Relaxed structures: P63mc CdBr2(0001) [4H polytype] on Immm CsS(010)

7 cells of CdBr2(0001) on 2 of CsS(010), with [1-540] along [10-1]; the film is strained by −2.8% and −2.8% in the plane and +3.1% along its normal. The learned potential PET-MAD placed the film on the substrate, for up to three pairs of terminations. DFT then relaxed up to 6 Å on each side of the interface, with the rest of the substrate held and the rest of the film rigid, and the same atoms of each slab alone.

The interface (56 Br, 28 Cd, 20 Cs and 20 S atoms), relaxed in r2SCAN+rVV10:
124
Lattice="5.1318 8.8855 0 -5.1318 8.8855 0 0 0 56" pbc="T T F"
S -2.558 4.446 7.111
S -2.558 13.331 7.111
Cs 0.009 2.439 8.041
Cs 0.008 6.444 8.048
Cs 0.009 11.324 8.041
Cs 0.008 15.329 8.048
S -2.561 4.436 9.231
S -2.561 13.322 9.231
S 0.001 8.881 10.623
S 0.001 17.767 10.623
Cs -2.56 6.81 11.735
Cs 2.572 6.81 11.735
Cs -2.564 10.961 11.73
Cs 2.568 10.961 11.73
S 0 0 12.74
S 0 8.886 12.74
S -2.566 4.443 14.3
S 2.566 4.443 14.3
Cs 0 2.35 15.352
Cs 0 6.535 15.352
Cs 0 11.236 15.352
Cs 0 15.421 15.352
S -2.566 4.443 16.405
S 2.566 4.443 16.405
S 0 0 17.965
S 0 8.886 17.965
Cs -2.568 6.809 18.965
Cs 2.562 6.804 18.973
Cs -2.57 10.962 18.964
Cs 2.565 10.966 18.972
S -0.002 8.888 20.081
S 5.129 8.884 20.082
S 2.501 4.412 21.457
S 2.525 13.343 21.462
Cs -0.038 2.403 22.719
Cs -0.052 6.483 22.696
Cs -0.048 11.285 22.707
Cs -0.053 15.373 22.701
S 2.521 4.46 23.56
S 2.513 13.326 23.564
Br -0.189 4.537 26.319
Br -3.143 7.082 26.307
Br 0.546 8.343 26.285
Br 4.19 9.611 26.314
Br -2.392 10.879 26.327
Br 1.218 12.108 26.388
Br -1.621 14.715 26.414
Cd 0.54 2.431 27.942
Cd -2.392 4.951 27.911
Cd 1.271 6.215 27.95
Cd -1.68 8.776 27.934
Cd 1.989 10.037 27.997
Cd -0.923 12.575 28.029
Cd -0.182 16.381 28.014
Br -0.933 6.66 29.537
Br -1.647 2.85 29.567
Br 1.999 4.108 29.594
Br 2.711 7.931 29.585
Br -3.876 9.208 29.581
Br -0.22 10.423 29.608
Br 0.592 14.267 29.613
Br -0.196 4.534 32.77
Br -3.128 7.073 32.77
Br 0.537 8.342 32.77
Br 4.203 9.612 32.77
Br -2.395 10.881 32.77
Br 1.27 12.15 32.77
Br -1.662 14.689 32.77
Cd 2.002 4.111 34.396
Cd -0.931 6.649 34.396
Cd 2.735 7.919 34.396
Cd -3.863 9.188 34.396
Cd -0.198 10.458 34.396
Cd 3.468 11.727 34.396
Cd 0.535 14.266 34.396
Br 0.535 2.418 36.026
Br -2.397 4.957 36.026
Br 1.268 6.226 36.026
Br -1.664 8.765 36.026
Br 2.001 10.034 36.026
Br -0.931 12.573 36.026
Br -0.198 16.381 36.026
Br -0.2 4.533 39.278
Br -3.133 7.072 39.278
Br 0.533 8.341 39.278
Br 4.198 9.61 39.278
Br -2.4 10.88 39.278
Br 1.266 12.149 39.278
Br -1.667 14.688 39.278
Cd 0.534 2.417 40.9
Cd -2.398 4.956 40.9
Cd 1.267 6.225 40.9
Cd -1.665 8.764 40.9
Cd 2 10.034 40.9
Cd -0.932 12.572 40.9
Cd -0.199 16.38 40.9
Br 1.999 4.112 42.526
Br -0.933 6.651 42.526
Br 2.732 7.92 42.526
Br -3.866 9.189 42.526
Br -0.2 10.459 42.526
Br 3.466 11.728 42.526
Br 0.533 14.267 42.526
Br -0.193 4.534 45.72
Br -3.125 7.073 45.72
Br 0.54 8.342 45.72
Br 4.206 9.611 45.72
Br -2.392 10.881 45.72
Br 1.274 12.15 45.72
Br -1.659 14.689 45.72
Cd 2.005 4.111 47.336
Cd -0.927 6.65 47.336
Cd 2.738 7.919 47.336
Cd -3.86 9.188 47.336
Cd -0.194 10.458 47.336
Cd 3.471 11.727 47.336
Cd 0.539 14.266 47.336
Br 0.537 2.417 48.957
Br -2.395 4.955 48.957
Br 1.27 6.225 48.957
Br -1.662 8.763 48.957
Br 2.003 10.033 48.957
Br -0.929 12.571 48.957
Br -0.196 16.38 48.957

The strained slab of P63mc CdBr2(0001) [4H polytype] alone (56 Br and 28 Cd atoms), relaxed in r2SCAN+rVV10:
84
Lattice="5.1318 8.8855 0 -5.1318 8.8855 0 0 0 35.84" pbc="T T F"
Br -0.209 4.528 6.627
Br -3.142 7.069 6.626
Br 0.525 8.335 6.625
Br 4.191 9.605 6.625
Br -2.409 10.873 6.626
Br 1.256 12.146 6.625
Br -1.676 14.684 6.626
Cd 0.526 2.414 8.248
Cd -2.407 4.954 8.248
Cd 1.259 6.223 8.248
Cd -1.673 8.76 8.249
Cd 1.992 10.03 8.243
Cd -0.942 12.569 8.245
Cd -0.207 16.377 8.247
Br 1.993 4.107 9.86
Br -0.938 6.645 9.861
Br 2.727 7.916 9.858
Br -3.87 9.183 9.861
Br -0.206 10.453 9.859
Br 3.459 11.723 9.858
Br 0.526 14.261 9.86
Br -0.211 4.534 13.028
Br -3.144 7.073 13.028
Br 0.522 8.342 13.028
Br 4.187 9.612 13.028
Br -2.411 10.881 13.028
Br 1.255 12.151 13.028
Br -1.678 14.689 13.028
Cd 1.986 4.111 14.654
Cd -0.947 6.65 14.654
Cd 2.719 7.919 14.654
Cd -3.879 9.188 14.654
Cd -0.213 10.458 14.654
Cd 3.452 11.727 14.654
Cd 0.52 14.266 14.654
Br 0.52 2.418 16.284
Br -2.413 4.957 16.284
Br 1.253 6.226 16.284
Br -1.68 8.765 16.284
Br 1.986 10.034 16.284
Br -0.947 12.573 16.284
Br -0.214 16.381 16.284
Br -0.216 4.533 19.536
Br -3.148 7.072 19.536
Br 0.517 8.341 19.536
Br 4.183 9.61 19.536
Br -2.415 10.88 19.536
Br 1.25 12.149 19.536
Br -1.682 14.688 19.536
Cd 0.518 2.417 21.158
Cd -2.414 4.956 21.158
Cd 1.252 6.225 21.158
Cd -1.681 8.764 21.158
Cd 1.985 10.034 21.158
Cd -0.948 12.572 21.158
Cd -0.215 16.38 21.158
Br 1.984 4.112 22.785
Br -0.949 6.651 22.785
Br 2.717 7.92 22.785
Br -3.881 9.189 22.785
Br -0.216 10.459 22.785
Br 3.45 11.728 22.785
Br 0.518 14.267 22.785
Br -0.208 4.534 25.979
Br -3.141 7.073 25.979
Br 0.525 8.342 25.979
Br 4.19 9.611 25.979
Br -2.408 10.881 25.979
Br 1.258 12.15 25.979
Br -1.675 14.689 25.979
Cd 1.99 4.111 27.594
Cd -0.943 6.65 27.594
Cd 2.723 7.919 27.594
Cd -3.875 9.188 27.594
Cd -0.21 10.458 27.594
Cd 3.456 11.727 27.594
Cd 0.523 14.266 27.594
Br 0.521 2.417 29.215
Br -2.411 4.955 29.215
Br 1.255 6.225 29.215
Br -1.678 8.763 29.215
Br 1.988 10.033 29.215
Br -0.945 12.571 29.215
Br -0.212 16.38 29.215
